Relaxed surfaces of BiTe3Y2 (P-4m2)

Miller indices refer to the conventional cell with roughly a = 4.3 Å, c = 9.1 Å. A slab's termination, or an adsorbate's site, needn't be the most stable one. Unless it was free, the lattice is the bulk crystal's, which may come from another functional.

A (111) slab (5 Bi, 15 Te and 10 Y atoms), relaxed in r2SCAN+rVV10:
30
Lattice="6.199 0 0 3.0995 9.6259 0 0 0 28.3373" pbc="T T F"
Bi 6.037 8.569 7.838
Te 4.672 2.674 7.91
Y 1.563 1.852 8.123
Te 3.101 8.682 8.22
Te 1.595 4.876 8.717
Y 4.705 5.62 9.081
Y 4.628 0.862 10.536
Te 1.553 1.679 11.052
Te 6.183 7.64 11.145
Bi 3.103 7.645 11.167
Te 4.665 3.873 11.636
Y 1.568 4.717 11.868
Y 4.658 9.496 13.57
Te 4.654 0.713 13.772
Te 3.104 6.632 14.169
Bi 6.217 6.632 14.169
Te 1.554 2.924 14.565
Y 4.658 3.767 14.767
Y 7.767 8.547 16.469
Te 4.665 9.39 16.701
Bi 3.103 5.619 17.17
Te 6.183 5.624 17.192
Te 4.652 1.959 17.285
Y 1.528 2.776 17.801
Y 4.705 7.643 19.256
Te 7.794 8.387 19.62
Te 3.101 4.582 20.117
Y 4.663 1.785 20.214
Te 1.572 0.964 20.428
Bi 6.037 4.694 20.499

A (110) slab (10 Bi, 30 Te and 20 Y atoms), relaxed in r2SCAN+rVV10:
60
Lattice="6.199 0 0 0 18.2264 0 0 0 30.7975" pbc="T T F"
Bi 3.1 0 7.535
Te 0 0 7.763
Te 4.627 5.697 9.163
Te 1.572 12.529 9.163
Te 1.529 3.371 9.262
Te 4.67 14.855 9.262
Y 4.628 2.537 9.371
Y 1.571 15.689 9.371
Y 1.541 6.388 9.592
Y 4.658 11.838 9.592
Bi 0 9.113 10.184
Te 3.1 9.113 10.466
Te 3.1 0 10.652
Bi 0 0 10.782
Y 4.683 6.627 12.234
Y 1.516 11.599 12.234
Y 1.549 2.561 12.307
Te 4.649 3.417 12.349
Te 1.55 14.809 12.349
Y 4.65 15.666 12.307
Te 1.561 5.707 12.451
Te 4.638 12.52 12.451
Bi 3.1 9.113 13.716
Bi 3.1 0 13.814
Te 0 9.113 13.756
Te 0 0 13.955
Y 4.638 2.515 15.363
Te 1.546 3.392 15.431
Te 4.646 5.721 15.366
Y 1.539 6.599 15.435
Y 4.66 11.628 15.435
Te 1.553 12.505 15.366
Te 4.653 14.834 15.431
Y 1.561 15.712 15.363
Te 3.1 9.113 16.843
Te 3.1 0 17.041
Bi 0 9.113 16.984
Bi 0 0 17.082
Te 4.66 3.407 18.347
Te 1.539 14.82 18.347
Te 1.549 5.696 18.449
Te 4.65 12.53 18.449
Y 4.649 6.553 18.49
Y 1.55 11.674 18.49
Y 1.583 2.486 18.563
Y 4.616 15.74 18.563
Bi 3.1 9.113 20.016
Te 0 9.113 20.146
Te 0 0 20.331
Bi 3.1 0 20.614
Y 4.64 2.725 21.205
Y 1.559 15.501 21.205
Y 1.529 6.576 21.426
Y 4.67 11.65 21.426
Te 4.628 5.742 21.535
Te 1.571 12.484 21.535
Te 1.527 3.416 21.634
Te 4.672 14.81 21.634
Te 3.1 9.113 23.034
Bi 0 9.113 23.262

A (001) slab (2 Bi, 6 Te and 4 Y atoms), relaxed in r2SCAN+rVV10:
12
Lattice="4.3834 0 0 0 4.3834 0 0 0 31.2199" pbc="T T F"
Te 0 2.192 7.543
Y 2.192 0 8.545
Bi 0 0 11.046
Te 2.192 2.192 11.046
Y 0 2.192 13.591
Te 2.192 0 14.457
Te 0 2.192 16.763
Y 2.192 0 17.629
Bi 0 0 20.174
Te 2.192 2.192 20.174
Y 0 2.192 22.675
Te 2.192 0 23.677

A (210) slab (12 Bi, 36 Te and 24 Y atoms), relaxed in r2SCAN+rVV10:
72
Lattice="9.8015 0 0 0 18.2264 0 0 0 27.0618" pbc="T T F"
Te 2.528 1.136 7.498
Bi 7.029 17.852 7.472
Te 4.953 5.728 7.552
Y 5.039 2.77 8.03
Te 2.729 9.239 8.509
Te 8.083 12.345 8.584
Te 7.902 3.312 8.757
Y 7.565 6.352 8.988
Y 8.116 15.285 9.051
Bi 5.716 9.236 9.286
Bi 4.64 18.13 9.274
Te 0.833 5.682 9.504
Te 1.194 14.923 9.634
Y 0.933 2.543 9.818
Y 1.023 11.814 9.835
Te 8.628 18.215 10.139
Y 3.78 6.581 10.304
Te 8.592 9.013 10.635
Te 3.957 12.571 10.62
Te 3.874 3.422 10.724
Y 3.822 15.597 11.05
Bi 1.895 9.101 11.36
Y 6.818 11.634 11.419
Y 6.8 2.443 11.611
Te 6.755 5.612 11.701
Te 6.854 14.813 11.681
Bi 1.86 18.213 11.654
Te 4.844 9.093 12.291
Y 9.767 6.51 12.415
Te 9.722 3.337 12.639
Te 0.006 12.472 12.591
Y 0.112 15.662 12.62
Te 4.904 18.165 12.661
Te 2.928 5.69 13.278
Y 3.005 11.622 13.444
Bi 7.944 18.156 13.421
Y 2.876 2.509 13.618
Bi 7.738 9.043 13.641
Te 2.953 14.803 13.784
Y 5.769 6.548 14.442
Te 0.977 9.052 14.401
Te 5.96 12.451 14.423
Te 5.874 3.359 14.471
Y 5.916 15.623 14.647
Te 1.037 18.206 14.771
Te 8.829 5.7 15.381
Bi 4.021 9.1 15.407
Te 8.928 14.726 15.361
Y 8.883 11.556 15.451
Y 8.864 2.521 15.642
Bi 3.986 18.215 15.702
Y 2.059 6.484 16.011
Te 2.007 12.536 16.337
Te 1.924 3.457 16.442
Te 7.09 18.126 16.427
Y 2.1 15.695 16.757
Te 7.055 9.102 16.923
Y 4.858 2.701 17.227
Y 4.947 11.656 17.244
Te 4.686 5.81 17.428
Te 5.048 14.795 17.558
Bi 0.165 0.123 17.776
Bi 1.241 9.017 17.788
Y 7.566 6.172 18.011
Y 8.117 15.465 18.073
Te 7.78 12.425 18.305
Te 7.599 3.232 18.477
Te 3.152 0.125 18.553
Y 0.842 11.883 19.031
Te 0.928 14.841 19.51
Bi 8.653 8.739 19.589
Te 3.353 10.25 19.563

A (110) slab (10 Bi, 30 Te and 20 Y atoms), relaxed in r2SCAN+rVV10:
60
Lattice="6.199 0 0 0 18.2264 0 0 0 30.7975" pbc="T T F"
Te 4.641 3.35 7.711
Te 1.558 5.763 7.711
Y 1.538 2.679 8.156
Y 4.661 6.434 8.156
Bi 3.292 9.283 8.764
Bi 2.907 18.056 8.764
Te 6.181 0.044 9.118
Te 0.018 9.07 9.118
Te 1.537 12.537 10.731
Te 4.662 14.802 10.731
Y 4.603 2.479 10.767
Y 1.596 6.634 10.767
Y 4.622 11.676 10.863
Y 1.577 15.664 10.863
Te 1.538 3.458 10.98
Te 4.661 5.655 10.98
Bi 6.18 0 12.236
Bi 0.019 9.113 12.236
Te 3.137 9.122 12.217
Te 3.062 18.218 12.217
Y 1.553 11.681 13.777
Y 4.646 15.658 13.777
Y 1.545 2.522 13.945
Te 4.646 3.385 13.923
Te 1.553 5.728 13.923
Y 4.654 6.591 13.945
Te 4.649 12.503 13.852
Te 1.55 14.836 13.852
Bi 3.112 0 15.399
Te 6.196 0 15.399
Te 0.003 9.113 15.399
Bi 3.087 9.113 15.399
Te 1.55 3.39 16.945
Te 4.649 5.723 16.945
Y 4.654 11.636 16.852
Te 1.553 12.498 16.875
Te 4.646 14.841 16.875
Y 1.545 15.704 16.852
Y 4.646 2.568 17.021
Y 1.553 6.545 17.021
Te 3.062 0.008 18.581
Bi 6.18 0 18.561
Bi 0.019 9.113 18.561
Te 3.137 9.105 18.581
Te 4.661 12.572 19.818
Te 1.538 14.768 19.818
Y 1.577 2.563 19.934
Y 4.622 6.551 19.934
Y 1.596 11.592 20.03
Y 4.603 15.747 20.03
Te 4.662 3.424 20.067
Te 1.537 5.689 20.067
Te 0.018 9.157 21.679
Te 6.181 18.183 21.679
Bi 2.907 0.17 22.033
Bi 3.292 8.943 22.033
Y 4.661 11.792 22.642
Y 1.538 15.547 22.642
Te 1.558 12.463 23.087
Te 4.641 14.876 23.087
